Relaxed structures from a DFT study of Os on Ni's site at the 1/2⟨110⟩ edge dislocation in Ni (Fm-3m)

They can include metastable forms and reference structures, such as a clean host or a free molecule. Learned potentials proposed many of the starting structures, and made any amorphous part.

The defect in the dipole's cell (Ni743Os, net moment 477.3 μB), relaxed in RPBE with the first 504 atoms held:
744
Lattice="39.1815 0 0 0.065 24.6281 2.177 0 0 8.7077" pbc="T T T"
Ni 5.108 1.244 0.644
Ni 7.734 1.296 0.631
Ni 10.379 1.299 0.629
Ni 13.014 1.258 0.639
Ni 28.683 6.847 0.636
Ni 23.668 6.92 0.636
Ni 26.174 6.865 0.636
Ni 31.193 6.863 0.636
Ni 33.701 6.915 0.635
Ni 21.172 7.009 0.636
Ni 36.202 7.001 0.634
Ni 18.698 7.128 0.649
Ni 38.684 7.111 0.64
Ni 33.866 0.796 0.716
Ni 36.464 0.9 0.699
Ni 39.068 1.021 0.682
Ni 2.495 1.144 0.663
Ni 15.633 1.165 0.658
Ni 1.95 7.242 0.672
Ni 16.267 7.271 0.694
Ni 4.35 7.377 0.751
Ni 13.881 7.39 0.792
Ni 6.726 7.414 0.866
Ni 9.112 7.386 0.933
Ni 11.504 7.396 0.901
Ni 3.725 3.226 1.322
Ni 14.4 3.247 1.309
Ni 6.372 3.305 1.284
Ni 9.052 3.316 1.261
Ni 11.738 3.307 1.273
Ni 35.106 2.874 1.392
Ni 37.691 2.981 1.375
Ni 1.107 3.103 1.352
Ni 24.971 8.947 1.364
Ni 27.45 8.913 1.356
Ni 29.931 8.911 1.356
Ni 32.411 8.943 1.363
Ni 22.498 9.021 1.375
Ni 34.887 9.013 1.372
Ni 20.04 9.131 1.393
Ni 37.35 9.117 1.386
Ni 0.614 9.246 1.412
Ni 17.6 9.268 1.424
Ni 34.765 15.207 1.408
Ni 3.046 9.382 1.454
Ni 15.171 9.404 1.471
Ni 5.475 9.473 1.51
Ni 12.743 9.474 1.529
Ni 37.196 15.342 1.452
Ni 0.458 15.472 1.48
Ni 2.919 15.581 1.495
Ni 15.308 15.595 1.495
Ni 5.393 15.655 1.505
Ni 7.874 15.692 1.512
Ni 10.355 15.694 1.513
Ni 12.835 15.663 1.506
Ni 7.901 9.487 1.557
Ni 10.321 9.48 1.565
Ni 7.706 5.32 1.839
Ni 10.4 5.315 1.826
Ni 4.979 5.29 1.928
Ni 13.115 5.297 1.888
Ni 18.449 5.08 2.047
Ni 2.304 5.186 2.016
Ni 15.824 5.208 1.991
Ni 31.219 4.811 2.102
Ni 33.765 4.868 2.095
Ni 36.318 4.956 2.081
Ni 38.884 5.065 2.058
Ni 23.775 11.042 2.103
Ni 26.235 10.99 2.083
Ni 28.695 10.974 2.074
Ni 31.156 10.986 2.083
Ni 33.618 11.035 2.101
Ni 21.322 11.14 2.126
Ni 36.073 11.129 2.122
Ni 38.519 11.255 2.146
Ni 6.521 23.87 2.143
Ni 9.123 23.899 2.14
Ni 11.729 23.88 2.143
Ni 18.88 11.273 2.152
Ni 1.777 11.389 2.175
Ni 16.441 11.41 2.183
Ni 4.22 11.498 2.208
Ni 13.998 11.509 2.219
Ni 6.668 11.551 2.242
Ni 35.863 17.345 2.189
Ni 38.304 17.478 2.225
Ni 1.602 17.592 2.234
Ni 4.101 17.68 2.233
Ni 6.608 17.737 2.232
Ni 11.627 17.743 2.233
Ni 14.134 17.693 2.233
Ni 9.118 17.758 2.233
Ni 35.293 23.446 2.207
Ni 37.903 23.568 2.189
Ni 1.325 23.69 2.171
Ni 3.924 23.797 2.155
Ni 14.329 23.814 2.152
Ni 9.111 11.559 2.261
Ni 11.552 11.55 2.251
Ni 1.19 1.083 2.85
Ni 3.801 1.199 2.83
Ni 14.324 1.217 2.825
Ni 6.419 1.277 2.813
Ni 9.055 1.302 2.806
Ni 11.7 1.285 2.81
Ni 29.938 6.85 2.813
Ni 24.92 6.888 2.813
Ni 27.428 6.852 2.813
Ni 32.447 6.885 2.813
Ni 22.418 6.961 2.812
Ni 34.953 6.954 2.812
Ni 19.931 7.065 2.817
Ni 37.446 7.053 2.812
Ni 0.732 7.174 2.829
Ni 17.476 7.196 2.843
Ni 32.365 13.067 2.815
Ni 34.812 13.142 2.85
Ni 35.164 0.845 2.885
Ni 37.765 0.959 2.868
Ni 3.156 7.313 2.882
Ni 15.07 7.342 2.914
Ni 37.253 13.266 2.881
Ni 0.512 13.399 2.909
Ni 17.709 13.417 2.911
Ni 2.961 13.516 2.931
Ni 15.26 13.531 2.935
Ni 5.305 19.762 2.947
Ni 7.85 19.805 2.942
Ni 10.393 19.809 2.942
Ni 12.938 19.773 2.947
Ni 5.539 7.412 2.986
Ni 12.693 7.405 3.028
Ni 5.42 13.593 2.951
Ni 7.882 13.627 2.967
Ni 10.342 13.628 2.97
Ni 12.802 13.6 2.956
Ni 36.792 19.465 3.01
Ni 0.195 19.583 2.977
Ni 2.755 19.685 2.958
Ni 7.917 7.398 3.088
Ni 10.31 7.385 3.107
Ni 7.709 3.316 3.446
Ni 10.396 3.313 3.439
Ni 38.988 3.041 3.541
Ni 2.413 3.166 3.515
Ni 15.718 3.189 3.505
Ni 5.044 3.275 3.48
Ni 13.074 3.287 3.467
Ni 26.21 8.926 3.536
Ni 28.69 8.908 3.532
Ni 31.171 8.923 3.536
Ni 23.733 8.979 3.546
Ni 33.65 8.973 3.544
Ni 33.817 2.83 3.576
Ni 36.397 2.925 3.561
Ni 21.267 9.072 3.56
Ni 36.121 9.061 3.555
Ni 18.818 9.197 3.583
Ni 38.576 9.179 3.574
Ni 1.832 9.315 3.608
Ni 16.385 9.34 3.623
Ni 33.551 15.156 3.557
Ni 35.98 15.273 3.609
Ni 38.416 15.409 3.645
Ni 3.975 21.765 3.647
Ni 6.55 21.832 3.638
Ni 11.697 21.841 3.638
Ni 14.274 21.78 3.647
Ni 9.123 21.859 3.636
Ni 4.26 9.437 3.658
Ni 13.957 9.45 3.677
Ni 6.689 9.487 3.714
Ni 9.111 9.482 3.743
Ni 11.531 9.481 3.729
Ni 1.686 15.53 3.666
Ni 4.155 15.623 3.677
Ni 14.072 15.634 3.678
Ni 6.633 15.678 3.686
Ni 9.115 15.697 3.69
Ni 11.595 15.683 3.687
Ni 35.373 21.423 3.711
Ni 37.983 21.548 3.684
Ni 1.394 21.666 3.663
Ni 9.055 5.318 4.001
Ni 11.751 5.312 4.023
Ni 6.346 5.315 4.052
Ni 14.48 5.262 4.12
Ni 37.598 5.008 4.248
Ni 0.997 5.125 4.218
Ni 17.145 5.144 4.201
Ni 3.63 5.245 4.156
Ni 32.491 4.835 4.277
Ni 35.04 4.909 4.266
Ni 25.005 11.011 4.269
Ni 27.465 10.979 4.253
Ni 29.926 10.977 4.254
Ni 32.387 11.005 4.269
Ni 22.548 11.086 4.291
Ni 34.847 11.077 4.288
Ni 20.1 11.204 4.315
Ni 37.297 11.19 4.31
Ni 0.557 11.322 4.337
Ni 17.661 11.343 4.344
Ni 34.66 17.274 4.329
Ni 2.625 23.747 4.339
Ni 5.222 23.839 4.325
Ni 7.821 23.89 4.318
Ni 10.426 23.895 4.318
Ni 13.029 23.852 4.323
Ni 2.998 11.449 4.368
Ni 5.444 11.532 4.402
Ni 12.774 11.536 4.413
Ni 15.22 11.467 4.377
Ni 7.89 11.559 4.431
Ni 10.331 11.557 4.436
Ni 37.078 17.414 4.389
Ni 0.359 17.538 4.409
Ni 2.849 17.64 4.411
Ni 5.354 17.713 4.409
Ni 12.881 17.723 4.41
Ni 7.863 17.752 4.409
Ni 10.373 17.755 4.41
Ni 36.598 23.506 4.375
Ni 39.206 23.63 4.357
Ni 39.068 1.021 5.036
Ni 2.495 1.144 5.017
Ni 5.109 1.244 4.998
Ni 15.633 1.165 5.012
Ni 7.734 1.296 4.985
Ni 10.379 1.299 4.983
Ni 13.014 1.258 4.993
Ni 28.683 6.847 4.99
Ni 23.668 6.92 4.989
Ni 26.174 6.865 4.99
Ni 31.193 6.863 4.99
Ni 33.701 6.915 4.989
Ni 21.172 7.009 4.99
Ni 36.202 7.001 4.988
Ni 18.698 7.128 5.003
Ni 38.684 7.111 4.994
Ni 1.95 7.242 5.026
Ni 16.267 7.271 5.048
Ni 31.142 13.051 4.976
Ni 33.589 13.097 5.01
Ni 36.033 13.2 5.043
Ni 33.866 0.796 5.069
Ni 36.464 0.9 5.053
Ni 4.35 7.376 5.105
Ni 13.881 7.39 5.146
Ni 38.473 13.333 5.073
Ni 1.735 13.461 5.097
Ni 16.486 13.479 5.1
Ni 4.189 13.56 5.118
Ni 6.651 13.615 5.137
Ni 9.112 13.63 5.148
Ni 11.572 13.618 5.142
Ni 14.032 13.571 5.123
Ni 1.477 19.636 5.143
Ni 4.031 19.727 5.128
Ni 14.212 19.741 5.128
Ni 6.578 19.788 5.12
Ni 9.122 19.812 5.119
Ni 11.665 19.796 5.121
Ni 6.726 7.414 5.22
Ni 35.48 19.403 5.214
Ni 38.089 19.525 5.168
Ni 9.112 7.386 5.287
Ni 11.504 7.395 5.255
Ni 6.372 3.305 5.638
Ni 9.051 3.316 5.615
Ni 11.738 3.307 5.626
Ni 35.106 2.874 5.746
Ni 37.691 2.981 5.728
Ni 1.107 3.103 5.706
Ni 3.725 3.226 5.675
Ni 14.4 3.247 5.663
Ni 24.971 8.947 5.717
Ni 27.45 8.913 5.71
Ni 29.931 8.911 5.71
Ni 32.411 8.943 5.716
Ni 22.498 9.021 5.729
Ni 34.887 9.013 5.726
Ni 20.04 9.131 5.746
Ni 37.35 9.117 5.739
Ni 0.614 9.246 5.765
Ni 17.6 9.268 5.778
Ni 3.046 9.382 5.808
Ni 15.171 9.404 5.825
Ni 34.765 15.207 5.761
Ni 37.196 15.342 5.806
Ni 0.458 15.472 5.834
Ni 2.919 15.581 5.849
Ni 15.308 15.595 5.849
Ni 0.1 21.609 5.85
Ni 2.686 21.719 5.832
Ni 5.263 21.803 5.819
Ni 12.985 21.815 5.818
Ni 7.837 21.851 5.813
Ni 10.41 21.855 5.814
Ni 5.475 9.473 5.864
Ni 7.901 9.487 5.911
Ni 10.321 9.48 5.919
Ni 12.743 9.474 5.883
Ni 5.393 15.655 5.858
Ni 7.874 15.692 5.866
Ni 10.355 15.694 5.867
Ni 12.835 15.663 5.86
Ni 36.681 21.485 5.874
Ni 7.706 5.32 6.193
Ni 10.4 5.315 6.18
Ni 13.115 5.297 6.241
Ni 15.824 5.208 6.345
Ni 4.98 5.29 6.282
Ni 33.765 4.868 6.449
Ni 36.318 4.956 6.435
Ni 18.449 5.08 6.401
Ni 38.884 5.065 6.412
Ni 2.304 5.186 6.37
Ni 26.235 10.99 6.437
Ni 28.695 10.974 6.428
Ni 31.156 10.986 6.437
Ni 31.219 4.811 6.456
Ni 23.775 11.042 6.457
Ni 33.618 11.035 6.455
Ni 21.322 11.14 6.479
Ni 36.073 11.129 6.476
Ni 18.88 11.273 6.506
Ni 38.519 11.255 6.5
Ni 1.777 11.389 6.529
Ni 16.441 11.41 6.537
Ni 35.863 17.345 6.543
Ni 37.903 23.568 6.542
Ni 1.325 23.69 6.525
Ni 3.924 23.797 6.508
Ni 14.329 23.814 6.506
Ni 6.521 23.87 6.497
Ni 9.123 23.899 6.494
Ni 11.729 23.88 6.496
Ni 4.22 11.498 6.562
Ni 13.998 11.509 6.572
Ni 6.668 11.551 6.596
Ni 9.111 11.559 6.614
Ni 11.552 11.55 6.605
Ni 38.304 17.478 6.579
Ni 1.602 17.592 6.588
Ni 4.101 17.68 6.587
Ni 6.608 17.737 6.586
Ni 11.627 17.743 6.587
Ni 14.134 17.693 6.587
Ni 9.118 17.758 6.587
Ni 35.293 23.446 6.561
Ni 35.164 0.845 7.239
Ni 37.765 0.959 7.222
Ni 1.19 1.083 7.204
Ni 3.801 1.199 7.184
Ni 14.324 1.217 7.179
Ni 6.419 1.277 7.167
Ni 9.056 1.302 7.16
Ni 11.699 1.285 7.164
Ni 29.938 6.85 7.167
Ni 24.92 6.888 7.167
Ni 27.428 6.852 7.167
Ni 32.447 6.885 7.167
Ni 22.418 6.961 7.166
Ni 34.953 6.954 7.166
Ni 19.931 7.065 7.171
Ni 37.446 7.053 7.167
Ni 0.732 7.174 7.183
Ni 17.476 7.196 7.197
Ni 3.156 7.313 7.236
Ni 32.365 13.067 7.169
Ni 34.812 13.142 7.204
Ni 37.253 13.266 7.235
Ni 15.07 7.342 7.268
Ni 5.539 7.412 7.34
Ni 0.512 13.399 7.263
Ni 17.709 13.417 7.265
Ni 2.961 13.516 7.285
Ni 15.26 13.531 7.289
Ni 5.42 13.593 7.305
Ni 7.882 13.627 7.321
Ni 10.342 13.628 7.324
Ni 12.802 13.6 7.31
Ni 0.195 19.583 7.331
Ni 2.755 19.685 7.312
Ni 5.305 19.762 7.3
Ni 7.85 19.805 7.296
Ni 10.393 19.809 7.296
Ni 12.938 19.773 7.301
Ni 7.917 7.398 7.442
Ni 12.694 7.405 7.382
Ni 36.792 19.465 7.364
Ni 10.31 7.385 7.461
Ni 5.044 3.275 7.834
Ni 7.709 3.316 7.8
Ni 10.396 3.314 7.793
Ni 13.074 3.287 7.821
Ni 33.817 2.83 7.93
Ni 36.397 2.925 7.915
Ni 38.988 3.041 7.895
Ni 2.413 3.167 7.869
Ni 15.718 3.19 7.859
Ni 26.21 8.926 7.89
Ni 28.69 8.908 7.886
Ni 31.171 8.923 7.89
Ni 23.733 8.979 7.9
Ni 33.65 8.973 7.898
Ni 21.267 9.072 7.914
Ni 36.121 9.061 7.909
Ni 18.818 9.197 7.937
Ni 38.576 9.179 7.928
Ni 33.551 15.156 7.911
Ni 1.832 9.315 7.962
Ni 16.385 9.34 7.977
Ni 4.26 9.437 8.012
Ni 13.957 9.45 8.031
Ni 35.98 15.273 7.963
Ni 38.416 15.409 7.999
Ni 1.686 15.53 8.02
Ni 4.155 15.623 8.031
Ni 14.072 15.634 8.032
Ni 6.633 15.678 8.04
Ni 9.115 15.697 8.045
Ni 11.595 15.683 8.042
Ni 37.984 21.548 8.038
Ni 1.394 21.666 8.017
Ni 3.975 21.765 8.001
Ni 6.55 21.832 7.992
Ni 11.697 21.841 7.992
Ni 14.274 21.78 8.001
Ni 9.123 21.859 7.99
Ni 6.689 9.487 8.068
Ni 9.111 9.482 8.098
Ni 11.531 9.481 8.083
Ni 35.373 21.423 8.065
Ni 6.346 5.315 8.406
Ni 9.054 5.318 8.355
Ni 11.751 5.312 8.377
Ni 3.63 5.245 8.51
Ni 14.48 5.262 8.474
Ni 32.491 4.835 8.631
Ni 35.04 4.909 8.62
Ni 37.598 5.008 8.602
Ni 0.997 5.125 8.572
Ni 17.145 5.144 8.556
Ni 25.005 11.011 8.623
Ni 27.465 10.979 8.608
Ni 29.926 10.976 8.608
Ni 32.387 11.005 8.623
Ni 22.548 11.086 8.645
Ni 34.847 11.077 8.642
Ni 20.1 11.204 8.669
Ni 37.297 11.19 8.664
Ni 0.557 11.322 8.691
Ni 17.661 11.343 8.698
Ni 2.998 11.449 8.722
Ni 15.22 11.467 8.731
Ni 34.66 17.274 8.683
Ni 37.078 17.414 8.743
Ni 36.598 23.506 8.729
Ni 39.206 23.63 8.711
Ni 2.625 23.747 8.694
Ni 5.222 23.839 8.679
Ni 7.821 23.89 8.672
Ni 10.426 23.895 8.672
Ni 13.029 23.852 8.677
Ni 5.444 11.532 8.757
Ni 12.774 11.536 8.767
Ni 7.89 11.559 8.785
Ni 10.331 11.557 8.79
Ni 0.359 17.538 8.763
Ni 2.85 17.64 8.765
Ni 5.354 17.713 8.763
Ni 12.881 17.723 8.764
Ni 7.863 17.752 8.763
Ni 10.373 17.755 8.764
Ni 31.142 13.051 9.331
Ni 33.589 13.097 9.364
Ni 36.033 13.2 9.397
Ni 38.473 13.333 9.427
Ni 1.735 13.461 9.452
Ni 16.486 13.479 9.454
Ni 4.189 13.56 9.472
Ni 6.651 13.615 9.491
Ni 9.112 13.63 9.502
Ni 11.572 13.618 9.496
Ni 14.032 13.571 9.477
Ni 38.089 19.525 9.522
Ni 1.477 19.636 9.497
Ni 4.031 19.727 9.482
Ni 14.212 19.741 9.482
Ni 6.578 19.788 9.475
Ni 9.121 19.812 9.473
Ni 11.665 19.796 9.475
Ni 35.48 19.403 9.569
Ni 36.681 21.485 10.228
Ni 0.1 21.609 10.204
Ni 2.686 21.719 10.186
Ni 5.263 21.803 10.173
Ni 12.985 21.815 10.173
Ni 7.837 21.851 10.168
Ni 10.41 21.855 10.168
Ni 26.062 0.736 0.722
Ni 28.667 0.708 0.728
Ni 31.27 0.73 0.726
Ni 23.46 0.806 0.712
Ni 20.856 0.913 0.698
Ni 18.247 1.039 0.679
Ni 17.029 3.125 1.344
Ni 25.067 15.126 1.346
Ni 24.807 2.801 1.401
Ni 27.383 2.754 1.407
Ni 29.957 2.752 1.409
Ni 32.53 2.794 1.404
Ni 22.227 2.883 1.389
Ni 19.636 2.995 1.369
Ni 32.336 15.126 1.351
Ni 22.638 15.211 1.405
Ni 20.208 15.352 1.45
Ni 17.768 15.489 1.479
Ni 28.702 17.22 1.935
Ni 26.312 17.19 1.969
Ni 31.091 17.192 1.99
Ni 26.131 4.815 2.1
Ni 28.675 4.794 2.103
Ni 23.583 4.874 2.092
Ni 21.026 4.965 2.075
Ni 23.937 17.21 2.092
Ni 33.467 17.216 2.103
Ni 21.544 17.35 2.184
Ni 19.108 17.493 2.223
Ni 16.631 17.608 2.233
Ni 27.421 23.317 2.23
Ni 30.055 23.308 2.239
Ni 24.774 23.36 2.221
Ni 32.68 23.352 2.227
Ni 22.14 23.463 2.2
Ni 19.536 23.584 2.189
Ni 16.929 23.71 2.169
Ni 16.94 1.104 2.846
Ni 27.479 13.047 2.788
Ni 29.919 13.045 2.789
Ni 25.034 13.07 2.814
Ni 27.372 0.725 2.906
Ni 29.969 0.712 2.904
Ni 24.76 0.771 2.899
Ni 32.569 0.758 2.899
Ni 22.15 0.865 2.886
Ni 19.553 0.974 2.865
Ni 22.588 13.148 2.85
Ni 20.148 13.279 2.883
Ni 20.635 19.479 3.014
Ni 18.048 19.599 2.978
Ni 15.487 19.701 2.957
Ni 23.275 19.33 3.08
Ni 34.151 19.347 3.077
Ni 26.057 19.267 3.194
Ni 28.732 19.291 3.224
Ni 31.433 19.287 3.18
Ni 18.334 3.059 3.535
Ni 26.281 15.119 3.498
Ni 28.701 15.122 3.478
Ni 31.122 15.116 3.502
Ni 23.516 2.838 3.572
Ni 26.097 2.773 3.582
Ni 28.674 2.752 3.587
Ni 31.244 2.768 3.584
Ni 20.929 2.94 3.558
Ni 23.853 15.156 3.553
Ni 21.424 15.28 3.606
Ni 18.99 15.424 3.644
Ni 16.54 15.546 3.665
Os 24.71 21.307 3.745
Ni 32.744 21.32 3.746
Ni 22.08 21.429 3.716
Ni 19.443 21.564 3.684
Ni 16.852 21.684 3.662
Ni 27.372 21.295 3.78
Ni 30.082 21.289 3.779
Ni 27.506 17.214 4.12
Ni 29.899 17.21 4.127
Ni 19.74 5.02 4.241
Ni 25.124 17.184 4.21
Ni 32.279 17.188 4.222
Ni 24.858 4.84 4.274
Ni 27.404 4.8 4.279
Ni 29.947 4.798 4.28
Ni 22.305 4.916 4.262
Ni 22.745 17.27 4.323
Ni 15.628 23.766 4.337
Ni 20.333 17.426 4.386
Ni 17.873 17.554 4.407
Ni 15.384 17.654 4.41
Ni 26.087 23.34 4.414
Ni 28.73 23.304 4.415
Ni 31.37 23.323 4.411
Ni 23.46 23.414 4.399
Ni 33.987 23.394 4.395
Ni 20.845 23.517 4.374
Ni 18.232 23.648 4.355
Ni 18.247 1.039 5.032
Ni 28.699 13.045 4.962
Ni 23.811 13.102 5.01
Ni 26.257 13.055 4.975
Ni 21.367 13.209 5.044
Ni 26.064 0.734 5.077
Ni 28.668 0.708 5.081
Ni 31.27 0.73 5.08
Ni 23.457 0.804 5.066
Ni 20.855 0.912 5.051
Ni 18.929 13.349 5.075
Ni 16.765 19.653 5.143
Ni 21.942 19.401 5.227
Ni 19.336 19.54 5.169
Ni 24.675 19.299 5.332
Ni 32.797 19.306 5.307
Ni 27.402 19.28 5.405
Ni 30.079 19.284 5.387
Ni 22.226 2.883 5.742
Ni 19.635 2.995 5.724
Ni 17.029 3.125 5.698
Ni 25.067 15.131 5.702
Ni 27.491 15.123 5.66
Ni 29.911 15.118 5.662
Ni 32.336 15.127 5.705
Ni 24.807 2.802 5.752
Ni 27.383 2.754 5.761
Ni 29.957 2.752 5.763
Ni 32.53 2.794 5.758
Ni 22.637 15.209 5.759
Ni 20.209 15.353 5.804
Ni 17.767 15.489 5.833
Ni 18.15 21.626 5.849
Ni 15.563 21.736 5.831
Ni 31.413 21.296 5.942
Ni 23.382 21.368 5.919
Ni 34.061 21.365 5.905
Ni 20.752 21.496 5.869
Ni 26.046 21.303 5.954
Ni 28.737 21.291 5.954
Ni 26.309 17.209 6.332
Ni 28.703 17.216 6.288
Ni 31.091 17.193 6.344
Ni 23.583 4.873 6.446
Ni 21.026 4.965 6.43
Ni 26.131 4.814 6.454
Ni 28.675 4.794 6.457
Ni 23.929 17.21 6.45
Ni 33.467 17.216 6.457
Ni 21.543 17.349 6.54
Ni 19.536 23.583 6.541
Ni 16.93 23.709 6.523
Ni 19.107 17.493 6.577
Ni 16.631 17.608 6.587
Ni 27.413 23.311 6.592
Ni 30.055 23.309 6.591
Ni 24.774 23.366 6.595
Ni 32.68 23.352 6.581
Ni 22.149 23.456 6.563
Ni 27.479 13.047 7.141
Ni 29.92 13.045 7.142
Ni 24.76 0.769 7.241
Ni 22.159 0.854 7.236
Ni 19.552 0.974 7.219
Ni 16.94 1.104 7.199
Ni 22.588 13.148 7.204
Ni 25.034 13.072 7.168
Ni 20.148 13.279 7.237
Ni 27.363 0.714 7.256
Ni 29.97 0.713 7.259
Ni 32.568 0.758 7.253
Ni 18.048 19.599 7.332
Ni 15.488 19.701 7.312
Ni 34.15 19.347 7.431
Ni 23.294 19.352 7.446
Ni 20.637 19.476 7.368
Ni 31.432 19.287 7.534
Ni 26.034 19.298 7.553
Ni 28.735 19.285 7.576
Ni 28.702 15.121 7.832
Ni 28.67 2.747 7.939
Ni 23.518 2.836 7.926
Ni 26.095 2.771 7.935
Ni 31.243 2.768 7.938
Ni 20.933 2.936 7.911
Ni 18.335 3.059 7.889
Ni 26.281 15.122 7.852
Ni 31.122 15.116 7.856
Ni 23.852 15.158 7.909
Ni 21.425 15.28 7.961
Ni 18.991 15.424 7.997
Ni 16.54 15.546 8.019
Ni 19.452 21.563 8.038
Ni 16.855 21.684 8.016
Ni 24.707 21.324 8.105
Ni 27.408 21.292 8.132
Ni 30.074 21.289 8.132
Ni 32.741 21.321 8.1
Ni 22.051 21.431 8.068
Ni 27.506 17.215 8.472
Ni 29.9 17.208 8.482
Ni 24.858 4.839 8.627
Ni 27.403 4.799 8.633
Ni 29.947 4.798 8.634
Ni 22.306 4.915 8.616
Ni 19.741 5.02 8.594
Ni 25.124 17.194 8.558
Ni 32.279 17.188 8.576
Ni 22.745 17.278 8.677
Ni 20.332 17.425 8.741
Ni 23.459 23.399 8.747
Ni 33.987 23.394 8.748
Ni 20.843 23.518 8.727
Ni 18.233 23.647 8.709
Ni 15.629 23.766 8.69
Ni 17.873 17.554 8.761
Ni 15.384 17.654 8.764
Ni 26.091 23.324 8.761
Ni 28.734 23.305 8.769
Ni 31.37 23.323 8.765
Ni 28.699 13.045 9.315
Ni 26.257 13.054 9.328
Ni 23.81 13.102 9.363
Ni 21.367 13.209 9.398
Ni 18.929 13.349 9.428
Ni 19.336 19.54 9.523
Ni 16.766 19.653 9.497
Ni 21.946 19.411 9.569
Ni 24.657 19.297 9.669
Ni 27.394 19.286 9.742
Ni 30.079 19.284 9.742
Ni 32.796 19.306 9.661
Ni 27.493 15.119 10.013
Ni 29.911 15.118 10.016
Ni 20.752 21.497 10.234
Ni 18.151 21.626 10.204
Ni 15.563 21.736 10.184
Ni 26.051 21.295 10.286
Ni 28.736 21.289 10.32
Ni 31.412 21.296 10.296
Ni 23.383 21.367 10.255
Ni 34.061 21.365 10.258
